Relaxed crystal structures

Nb36GaSi23 (Pmm2), relaxed in r2SCAN:
{"group": "Pmm2", "cell": {"a": 9.536, "b": 10.507, "c": 9.527}, "sites": [["Nb", "1a", 0, 0, 0], ["Nb", "1a", 0, 0, 0.3439], ["Nb", "1c", 0.5, 0, 0.4997], ["Nb", "1c", 0.5, 0, 0.8434], ["Nb", "2e", 0.1715, 0, 0.6716], ["Nb", "2e", 0.3282, 0, 0.1717], ["Nb", "2f", 0.2496, 0.5, 0.9217], ["Nb", "2f", 0.2525, 0.5, 0.421], ["Nb", "2g", 0, 0.3315, 0.3397], ["Nb", "2g", 0, 0.3331, 0.0004], ["Nb", "2h", 0.5, 0.333, 0.8433], ["Nb", "2h", 0.5, 0.3335, 0.4994], ["Nb", "4i", 0.1747, 0.3318, 0.6743], ["Nb", "4i", 0.2498, 0.1663, 0.9215], ["Nb", "4i", 0.2498, 0.1669, 0.4219], ["Nb", "4i", 0.3286, 0.3333, 0.1712], ["Ga", "1b", 0, 0.5, 0.544], ["Si", "1b", 0, 0.5, 0.7997], ["Si", "1d", 0.5, 0.5, 0.0439], ["Si", "1d", 0.5, 0.5, 0.2978], ["Si", "2f", 0.1273, 0.5, 0.1722], ["Si", "2f", 0.3729, 0.5, 0.6718], ["Si", "2g", 0, 0.1664, 0.7989], ["Si", "2g", 0, 0.1684, 0.5447], ["Si", "2h", 0.5, 0.1666, 0.0445], ["Si", "2h", 0.5, 0.1669, 0.2987], ["Si", "4i", 0.1273, 0.1663, 0.1715], ["Si", "4i", 0.3734, 0.1659, 0.6717]]}

Nb36PtSi23 (Pmm2), relaxed in r2SCAN:
{"group": "Pmm2", "cell": {"a": 9.541, "b": 10.528, "c": 9.531}, "sites": [["Nb", "1a", 0, 0, 0], ["Nb", "1a", 0, 0, 0.3442], ["Nb", "1c", 0.5, 0, 0.4995], ["Nb", "1c", 0.5, 0, 0.8441], ["Nb", "2e", 0.172, 0, 0.6715], ["Nb", "2e", 0.3283, 0, 0.1721], ["Nb", "2f", 0.2494, 0.5, 0.421], ["Nb", "2f", 0.2518, 0.5, 0.922], ["Nb", "2g", 0, 0.3292, 0.0069], ["Nb", "2g", 0, 0.3336, 0.3446], ["Nb", "2h", 0.5, 0.3325, 0.5002], ["Nb", "2h", 0.5, 0.3335, 0.8443], ["Nb", "4i", 0.1777, 0.3292, 0.6656], ["Nb", "4i", 0.2485, 0.1673, 0.9217], ["Nb", "4i", 0.25, 0.1654, 0.4221], ["Nb", "4i", 0.3289, 0.3334, 0.1723], ["Pt", "1b", 0, 0.5, 0.7965], ["Si", "1b", 0, 0.5, 0.5472], ["Si", "1d", 0.5, 0.5, 0.0451], ["Si", "1d", 0.5, 0.5, 0.2992], ["Si", "2f", 0.127, 0.5, 0.1713], ["Si", "2f", 0.3726, 0.5, 0.6715], ["Si", "2g", 0, 0.1666, 0.5449], ["Si", "2g", 0, 0.1688, 0.7984], ["Si", "2h", 0.5, 0.1671, 0.0445], ["Si", "2h", 0.5, 0.1669, 0.2986], ["Si", "4i", 0.1274, 0.166, 0.1731], ["Si", "4i", 0.3744, 0.165, 0.6722]]}

Nb36MnSi23 (Pmm2), relaxed in r2SCAN:
{"group": "Pmm2", "cell": {"a": 9.533, "b": 10.498, "c": 9.533}, "sites": [["Nb", "1a", 0, 0, 0], ["Nb", "1a", 0, 0, 0.3449], ["Nb", "1c", 0.5, 0, 0.4995], ["Nb", "1c", 0.5, 0, 0.8435], ["Nb", "2e", 0.1715, 0, 0.672], ["Nb", "2e", 0.3286, 0, 0.1715], ["Nb", "2f", 0.2501, 0.5, 0.9232], ["Nb", "2f", 0.2511, 0.5, 0.4212], ["Nb", "2g", 0, 0.3308, 0.34], ["Nb", "2g", 0, 0.3342, 0.9985], ["Nb", "2h", 0.5, 0.3328, 0.5007], ["Nb", "2h", 0.5, 0.333, 0.8438], ["Nb", "4i", 0.1739, 0.3322, 0.6763], ["Nb", "4i", 0.2491, 0.1667, 0.4217], ["Nb", "4i", 0.2498, 0.1663, 0.9216], ["Nb", "4i", 0.3284, 0.3333, 0.1709], ["Mn", "1b", 0, 0.5, 0.5412], ["Si", "1b", 0, 0.5, 0.7939], ["Si", "1d", 0.5, 0.5, 0.0452], ["Si", "1d", 0.5, 0.5, 0.2996], ["Si", "2f", 0.1268, 0.5, 0.1728], ["Si", "2f", 0.3723, 0.5, 0.6716], ["Si", "2g", 0, 0.1668, 0.7991], ["Si", "2g", 0, 0.1699, 0.5456], ["Si", "2h", 0.5, 0.1666, 0.0448], ["Si", "2h", 0.5, 0.1671, 0.2988], ["Si", "4i", 0.1269, 0.1663, 0.1712], ["Si", "4i", 0.3735, 0.1659, 0.6717]]}

Nb36MnSi23 (Pmm2), relaxed in PBEsol:
{"group": "Pmm2", "cell": {"a": 9.473, "b": 10.423, "c": 9.473}, "sites": [["Nb", "1a", 0, 0, 0], ["Nb", "1a", 0, 0, 0.3428], ["Nb", "1c", 0.5, 0, 0.5001], ["Nb", "1c", 0.5, 0, 0.8425], ["Nb", "2e", 0.1716, 0, 0.6729], ["Nb", "2e", 0.3287, 0, 0.1706], ["Nb", "2f", 0.2453, 0.5, 0.4229], ["Nb", "2f", 0.2495, 0.5, 0.9223], ["Nb", "2g", 0, 0.3329, 0.3454], ["Nb", "2g", 0, 0.3349, 0.9965], ["Nb", "2h", 0.5, 0.3328, 0.5009], ["Nb", "2h", 0.5, 0.3337, 0.8432], ["Nb", "4i", 0.1715, 0.3329, 0.6727], ["Nb", "4i", 0.2485, 0.1666, 0.421], ["Nb", "4i", 0.25, 0.1666, 0.9213], ["Nb", "4i", 0.329, 0.3336, 0.171], ["Mn", "1b", 0, 0.5, 0.5334], ["Si", "1b", 0, 0.5, 0.7876], ["Si", "1d", 0.5, 0.5, 0.0451], ["Si", "1d", 0.5, 0.5, 0.3013], ["Si", "2f", 0.1272, 0.5, 0.1715], ["Si", "2f", 0.3714, 0.5, 0.6706], ["Si", "2g", 0, 0.1667, 0.5452], ["Si", "2g", 0, 0.1671, 0.7991], ["Si", "2h", 0.5, 0.1668, 0.0441], ["Si", "2h", 0.5, 0.1668, 0.2993], ["Si", "4i", 0.1272, 0.1675, 0.1708], ["Si", "4i", 0.3727, 0.1666, 0.6711]]}

Nb36MnSi23 (Pmm2), no spin, relaxed in r2SCAN:
{"group": "Pmm2", "cell": {"a": 9.514, "b": 10.517, "c": 9.513}, "sites": [["Nb", "1a", 0, 0, 0], ["Nb", "1a", 0, 0, 0.3441], ["Nb", "1c", 0.5, 0, 0.5], ["Nb", "1c", 0.5, 0, 0.8431], ["Nb", "2e", 0.172, 0, 0.6732], ["Nb", "2e", 0.3285, 0, 0.171], ["Nb", "2f", 0.2495, 0.5, 0.9228], ["Nb", "2f", 0.2449, 0.5, 0.4234], ["Nb", "2g", 0, 0.3327, 0.3459], ["Nb", "2g", 0, 0.3348, 0.9966], ["Nb", "2h", 0.5, 0.3327, 0.5009], ["Nb", "2h", 0.5, 0.3335, 0.8441], ["Nb", "4i", 0.1721, 0.3328, 0.6736], ["Nb", "4i", 0.2487, 0.1665, 0.4215], ["Nb", "4i", 0.25, 0.1667, 0.9217], ["Nb", "4i", 0.3285, 0.3335, 0.1714], ["Mn", "1b", 0, 0.5, 0.5321], ["Si", "1b", 0, 0.5, 0.7873], ["Si", "1d", 0.5, 0.5, 0.0463], ["Si", "1d", 0.5, 0.5, 0.3013], ["Si", "2f", 0.1266, 0.5, 0.1717], ["Si", "2f", 0.3719, 0.5, 0.6711], ["Si", "2g", 0, 0.1671, 0.799], ["Si", "2g", 0, 0.1669, 0.5464], ["Si", "2h", 0.5, 0.1668, 0.045], ["Si", "2h", 0.5, 0.1668, 0.2992], ["Si", "4i", 0.1267, 0.1673, 0.1712], ["Si", "4i", 0.3734, 0.1665, 0.6715]]}

Nb36OsSi23 (Pmm2), relaxed in r2SCAN:
{"group": "Pmm2", "cell": {"a": 9.526, "b": 10.537, "c": 9.535}, "sites": [["Nb", "1a", 0, 0, 0], ["Nb", "1a", 0, 0, 0.3438], ["Nb", "1c", 0.5, 0, 0.5002], ["Nb", "1c", 0.5, 0, 0.8439], ["Nb", "2e", 0.1719, 0, 0.6699], ["Nb", "2e", 0.329, 0, 0.1728], ["Nb", "2f", 0.2489, 0.5, 0.9212], ["Nb", "2f", 0.2499, 0.5, 0.42], ["Nb", "2g", 0, 0.3287, 0.0032], ["Nb", "2g", 0, 0.3338, 0.3452], ["Nb", "2h", 0.5, 0.333, 0.4996], ["Nb", "2h", 0.5, 0.3328, 0.8428], ["Nb", "4i", 0.1744, 0.3307, 0.6656], ["Nb", "4i", 0.2482, 0.1662, 0.922], ["Nb", "4i", 0.2503, 0.1659, 0.4217], ["Nb", "4i", 0.3284, 0.3333, 0.1723], ["Os", "1b", 0, 0.5, 0.8049], ["Si", "1b", 0, 0.5, 0.5497], ["Si", "1d", 0.5, 0.5, 0.0431], ["Si", "1d", 0.5, 0.5, 0.2975], ["Si", "2f", 0.1267, 0.5, 0.1714], ["Si", "2f", 0.3722, 0.5, 0.6719], ["Si", "2g", 0, 0.1667, 0.5439], ["Si", "2g", 0, 0.1668, 0.7971], ["Si", "2h", 0.5, 0.167, 0.0442], ["Si", "2h", 0.5, 0.1668, 0.2984], ["Si", "4i", 0.1273, 0.166, 0.1732], ["Si", "4i", 0.3739, 0.1656, 0.6723]]}

Nb36PdSi23 (Pmm2), no spin, relaxed in r2SCAN:
{"group": "Pmm2", "cell": {"a": 9.542, "b": 10.517, "c": 9.529}, "sites": [["Nb", "1a", 0, 0, 0], ["Nb", "1a", 0, 0, 0.3449], ["Nb", "1c", 0.5, 0, 0.5005], ["Nb", "1c", 0.5, 0, 0.845], ["Nb", "2e", 0.1717, 0, 0.673], ["Nb", "2e", 0.3283, 0, 0.1728], ["Nb", "2f", 0.2492, 0.5, 0.4219], ["Nb", "2f", 0.2519, 0.5, 0.9229], ["Nb", "2g", 0, 0.3297, 0.0081], ["Nb", "2g", 0, 0.3337, 0.3455], ["Nb", "2h", 0.5, 0.3326, 0.5009], ["Nb", "2h", 0.5, 0.3336, 0.8452], ["Nb", "4i", 0.1781, 0.3295, 0.6664], ["Nb", "4i", 0.2486, 0.1674, 0.9223], ["Nb", "4i", 0.2497, 0.1658, 0.4231], ["Nb", "4i", 0.3289, 0.3334, 0.1732], ["Pd", "1b", 0, 0.5, 0.7969], ["Si", "1b", 0, 0.5, 0.5489], ["Si", "1d", 0.5, 0.5, 0.0462], ["Si", "1d", 0.5, 0.5, 0.3003], ["Si", "2f", 0.127, 0.5, 0.1717], ["Si", "2f", 0.3726, 0.5, 0.6724], ["Si", "2g", 0, 0.1665, 0.5459], ["Si", "2g", 0, 0.1704, 0.7993], ["Si", "2h", 0.5, 0.1671, 0.0454], ["Si", "2h", 0.5, 0.1669, 0.2996], ["Si", "4i", 0.1272, 0.1661, 0.1736], ["Si", "4i", 0.3743, 0.165, 0.6728]]}

Nb36IrSi23 (Pmm2), relaxed in r2SCAN:
{"group": "Pmm2", "cell": {"a": 9.532, "b": 10.528, "c": 9.533}, "sites": [["Nb", "1a", 0, 0, 0], ["Nb", "1a", 0, 0, 0.3435], ["Nb", "1c", 0.5, 0, 0.4993], ["Nb", "1c", 0.5, 0, 0.8433], ["Nb", "2e", 0.172, 0, 0.67], ["Nb", "2e", 0.3285, 0, 0.172], ["Nb", "2f", 0.2495, 0.5, 0.4199], ["Nb", "2f", 0.2498, 0.5, 0.9205], ["Nb", "2g", 0, 0.3291, 0.0041], ["Nb", "2g", 0, 0.3339, 0.3442], ["Nb", "2h", 0.5, 0.3328, 0.4995], ["Nb", "2h", 0.5, 0.3332, 0.8429], ["Nb", "4i", 0.176, 0.3299, 0.6657], ["Nb", "4i", 0.2482, 0.1667, 0.9213], ["Nb", "4i", 0.2502, 0.1656, 0.4212], ["Nb", "4i", 0.3286, 0.3334, 0.1716], ["Ir", "1b", 0, 0.5, 0.7987], ["Si", "1b", 0, 0.5, 0.5488], ["Si", "1d", 0.5, 0.5, 0.0432], ["Si", "1d", 0.5, 0.5, 0.2975], ["Si", "2f", 0.1268, 0.5, 0.1705], ["Si", "2f", 0.3724, 0.5, 0.6711], ["Si", "2g", 0, 0.1668, 0.5438], ["Si", "2g", 0, 0.1675, 0.7972], ["Si", "2h", 0.5, 0.167, 0.0437], ["Si", "2h", 0.5, 0.1669, 0.2978], ["Si", "4i", 0.1273, 0.1661, 0.1726], ["Si", "4i", 0.3741, 0.1653, 0.6716]]}

Nb36RhSi23 (Pmm2), relaxed in r2SCAN:
{"group": "Pmm2", "cell": {"a": 9.532, "b": 10.516, "c": 9.53}, "sites": [["Nb", "1a", 0, 0, 0], ["Nb", "1a", 0, 0, 0.3441], ["Nb", "1c", 0.5, 0, 0.5], ["Nb", "1c", 0.5, 0, 0.844], ["Nb", "2e", 0.1717, 0, 0.6714], ["Nb", "2e", 0.3283, 0, 0.1724], ["Nb", "2f", 0.2493, 0.5, 0.4207], ["Nb", "2f", 0.2496, 0.5, 0.921], ["Nb", "2g", 0, 0.3295, 0.0055], ["Nb", "2g", 0, 0.3342, 0.3451], ["Nb", "2h", 0.5, 0.3329, 0.5001], ["Nb", "2h", 0.5, 0.3333, 0.8437], ["Nb", "4i", 0.1765, 0.33, 0.6663], ["Nb", "4i", 0.2483, 0.167, 0.9217], ["Nb", "4i", 0.2499, 0.1658, 0.422], ["Nb", "4i", 0.3287, 0.3335, 0.1721], ["Rh", "1b", 0, 0.5, 0.7986], ["Si", "1b", 0, 0.5, 0.5508], ["Si", "1d", 0.5, 0.5, 0.0439], ["Si", "1d", 0.5, 0.5, 0.2983], ["Si", "2f", 0.1267, 0.5, 0.1708], ["Si", "2f", 0.3723, 0.5, 0.6717], ["Si", "2g", 0, 0.1668, 0.5448], ["Si", "2g", 0, 0.1691, 0.7981], ["Si", "2h", 0.5, 0.167, 0.0445], ["Si", "2h", 0.5, 0.1669, 0.2985], ["Si", "4i", 0.1271, 0.1663, 0.173], ["Si", "4i", 0.3741, 0.1653, 0.6721]]}

Nb36CrSi23 (Pmm2), relaxed in r2SCAN:
{"group": "Pmm2", "cell": {"a": 9.531, "b": 10.503, "c": 9.538}, "sites": [["Nb", "1a", 0, 0, 0], ["Nb", "1a", 0, 0, 0.345], ["Nb", "1c", 0.5, 0, 0.4993], ["Nb", "1c", 0.5, 0, 0.8434], ["Nb", "2e", 0.1713, 0, 0.6723], ["Nb", "2e", 0.3289, 0, 0.1712], ["Nb", "2f", 0.2502, 0.5, 0.9233], ["Nb", "2f", 0.2513, 0.5, 0.421], ["Nb", "2g", 0, 0.3306, 0.3394], ["Nb", "2g", 0, 0.3341, 0.9983], ["Nb", "2h", 0.5, 0.3327, 0.5009], ["Nb", "2h", 0.5, 0.3331, 0.8437], ["Nb", "4i", 0.174, 0.3323, 0.6766], ["Nb", "4i", 0.249, 0.1663, 0.4216], ["Nb", "4i", 0.2499, 0.1663, 0.9217], ["Nb", "4i", 0.3281, 0.3332, 0.1708], ["Cr", "1b", 0, 0.5, 0.5394], ["Si", "1b", 0, 0.5, 0.7941], ["Si", "1d", 0.5, 0.5, 0.0453], ["Si", "1d", 0.5, 0.5, 0.2998], ["Si", "2f", 0.1267, 0.5, 0.1726], ["Si", "2f", 0.3723, 0.5, 0.6715], ["Si", "2g", 0, 0.1669, 0.7991], ["Si", "2g", 0, 0.1699, 0.5456], ["Si", "2h", 0.5, 0.1666, 0.0448], ["Si", "2h", 0.5, 0.1671, 0.2988], ["Si", "4i", 0.1269, 0.1661, 0.1711], ["Si", "4i", 0.3734, 0.1658, 0.6715]]}

Nb36CrSi23 (Pmm2), relaxed in PBEsol:
{"group": "Pmm2", "cell": {"a": 9.478, "b": 10.427, "c": 9.479}, "sites": [["Nb", "1a", 0, 0, 0], ["Nb", "1a", 0, 0, 0.3433], ["Nb", "1c", 0.5, 0, 0.4998], ["Nb", "1c", 0.5, 0, 0.8423], ["Nb", "2e", 0.1712, 0, 0.6723], ["Nb", "2e", 0.3291, 0, 0.1708], ["Nb", "2f", 0.247, 0.5, 0.4219], ["Nb", "2f", 0.2501, 0.5, 0.9228], ["Nb", "2g", 0, 0.3316, 0.3433], ["Nb", "2g", 0, 0.3346, 0.9966], ["Nb", "2h", 0.5, 0.3325, 0.5012], ["Nb", "2h", 0.5, 0.3336, 0.8432], ["Nb", "4i", 0.1711, 0.3329, 0.6739], ["Nb", "4i", 0.249, 0.1663, 0.4209], ["Nb", "4i", 0.25, 0.1668, 0.921], ["Nb", "4i", 0.3288, 0.3333, 0.1706], ["Cr", "1b", 0, 0.5, 0.5315], ["Si", "1b", 0, 0.5, 0.7903], ["Si", "1d", 0.5, 0.5, 0.045], ["Si", "1d", 0.5, 0.5, 0.3012], ["Si", "2f", 0.1273, 0.5, 0.1714], ["Si", "2f", 0.3712, 0.5, 0.6705], ["Si", "2g", 0, 0.1674, 0.545], ["Si", "2g", 0, 0.167, 0.7991], ["Si", "2h", 0.5, 0.1666, 0.0438], ["Si", "2h", 0.5, 0.1669, 0.2992], ["Si", "4i", 0.1273, 0.1669, 0.1706], ["Si", "4i", 0.3726, 0.1665, 0.671]]}
